Relaxed point defects in ScGe3 (Cmcm)

Each is one defect in a periodic cell, named by the atoms that it adds and removes. Nearby atoms may have rearranged, and its site needn't be the most stable one. Unless it was free, the lattice is the bulk crystal's, which may come from another functional.

Ga in place of one Sc atom (GaGe54Sc17), relaxed in PBEsol:
72
Lattice="-5.7848 -9.7416 0 0 -19.4831 0 0 0 11.4687" pbc="T T T"
Ge -3.904 -25.645 0.956
Ge -3.858 -23.106 0.956
Ge -1.968 -20.398 0.956
Ga 0 -18.312 0.956
Sc -3.893 -17.923 0.956
Ge -1.881 -15.903 0.956
Ge -1.927 -13.364 0.956
Ge -3.817 -10.656 0.956
Ge 0 -10.6 0.956
Sc -1.892 -8.182 0.956
Ge 0 -6.115 0.956
Ge 0 -3.619 0.956
Ge 0 -15.871 2.808
Sc -3.867 -21.019 2.885
Ge -1.937 -18.612 2.852
Ge -3.87 -15.85 2.87
Ge -3.85 -13.347 2.867
Ge 0 -13.338 2.878
Sc -1.918 -11.277 2.885
Ge -3.848 -8.871 2.852
Ge 0 -8.895 2.874
Ge -1.915 -6.108 2.87
Ge -1.935 -3.606 2.867
Sc 0 -1.535 2.868
Ge -3.847 -25.612 4.787
Ge -3.862 -23.112 4.775
Ge -1.93 -20.315 4.771
Sc -3.869 -17.923 4.793
Sc 0 -17.933 4.8
Ge -1.938 -15.871 4.787
Ge -1.923 -13.371 4.775
Ge -3.855 -10.573 4.771
Ge 0 -10.578 4.788
Sc -1.916 -8.181 4.793
Ge 0 -6.109 4.768
Ge 0 -3.613 4.785
Sc -3.864 -21.03 6.69
Ge -1.94 -18.635 6.69
Ge -3.851 -15.838 6.69
Ge 0 -15.845 6.69
Ge -3.857 -13.343 6.69
Ge 0 -13.345 6.69
Sc -1.921 -11.288 6.69
Ge -3.845 -8.893 6.69
Ge 0 -8.876 6.69
Ge -1.934 -6.096 6.69
Ge -1.928 -3.601 6.69
Sc 0 -1.532 6.69
Ge -3.847 -25.612 8.593
Ge -3.862 -23.112 8.605
Ge -1.93 -20.315 8.609
Sc -3.869 -17.923 8.588
Sc 0 -17.933 8.58
Ge -1.938 -15.871 8.593
Ge -1.923 -13.371 8.605
Ge -3.855 -10.573 8.609
Ge 0 -10.578 8.592
Sc -1.916 -8.181 8.588
Ge 0 -6.109 8.612
Ge 0 -3.613 8.595
Sc -3.867 -21.019 10.495
Ge -1.937 -18.612 10.528
Ge -3.87 -15.85 10.51
Ge -3.85 -13.347 10.513
Ge 0 -13.338 10.502
Sc -1.918 -11.277 10.495
Ge -3.848 -8.871 10.528
Ge 0 -8.895 10.506
Ge -1.915 -6.108 10.51
Ge -1.935 -3.606 10.513
Sc 0 -1.535 10.513
Ge 0 -15.871 10.572

Ga in place of one Ge atom (GaGe53Sc18), relaxed in PBEsol:
72
Lattice="-5.7848 -9.7416 0 0 -19.4831 0 0 0 11.4687" pbc="T T T"
Sc -5.781 -27.68 0.957
Ge -3.85 -25.607 0.957
Ge -3.844 -23.105 0.957
Ge -1.912 -20.353 0.957
Ge -5.781 -20.325 0.957
Sc -3.85 -17.948 0.957
Ge -5.782 -15.901 0.957
Ge -1.927 -15.865 0.957
Ga -5.782 -13.388 0.957
Ge -1.934 -13.363 0.957
Ge -3.866 -10.615 0.957
Sc -1.927 -8.206 0.957
Ge -5.782 -25.592 2.866
Ge -5.781 -23.092 2.869
Sc -3.856 -21.021 2.869
Ge -5.781 -18.63 2.869
Ge -1.924 -18.64 2.864
Ge -3.857 -15.851 2.861
Ge -3.862 -13.344 2.874
Sc -5.782 -11.265 2.894
Sc -1.921 -11.28 2.869
Ge -3.854 -8.901 2.864
Ge -1.92 -6.108 2.861
Ge -1.916 -3.602 2.874
Sc -5.781 -27.679 4.781
Ge -3.854 -25.612 4.778
Ge -3.836 -23.11 4.769
Ge -5.781 -20.329 4.78
Ge -1.932 -20.326 4.784
Sc -3.853 -17.935 4.78
Ge -5.781 -15.867 4.783
Ge -1.924 -15.87 4.777
Ge -5.781 -13.367 4.786
Ge -1.943 -13.368 4.77
Ge -3.846 -10.586 4.784
Sc -1.925 -8.194 4.779
Ge -5.782 -25.596 6.691
Ge -5.781 -23.095 6.692
Sc -3.858 -21.028 6.691
Ge -5.781 -18.636 6.691
Ge -1.927 -18.628 6.691
Ge -3.854 -15.852 6.691
Ge -3.851 -13.351 6.692
Sc -5.781 -11.282 6.692
Sc -1.92 -11.287 6.691
Ge -3.85 -8.887 6.691
Ge -1.923 -6.11 6.691
Ge -1.927 -3.609 6.691
Sc -5.781 -27.678 8.601
Ge -3.854 -25.612 8.604
Ge -3.836 -23.11 8.613
Ge -5.781 -20.329 8.603
Ge -1.932 -20.326 8.599
Sc -3.853 -17.934 8.603
Ge -5.781 -15.867 8.6
Ge -1.924 -15.87 8.605
Ge -5.781 -13.367 8.597
Ge -1.943 -13.368 8.613
Ge -3.846 -10.585 8.599
Sc -1.925 -8.193 8.603
Ge -5.782 -25.592 10.516
Ge -5.781 -23.091 10.514
Sc -3.857 -21.021 10.514
Ge -5.781 -18.63 10.514
Ge -1.924 -18.64 10.518
Ge -3.857 -15.851 10.522
Ge -3.862 -13.344 10.509
Sc -5.782 -11.264 10.488
Sc -1.921 -11.28 10.514
Ge -3.854 -8.901 10.519
Ge -1.92 -6.108 10.522
Ge -1.916 -3.601 10.508
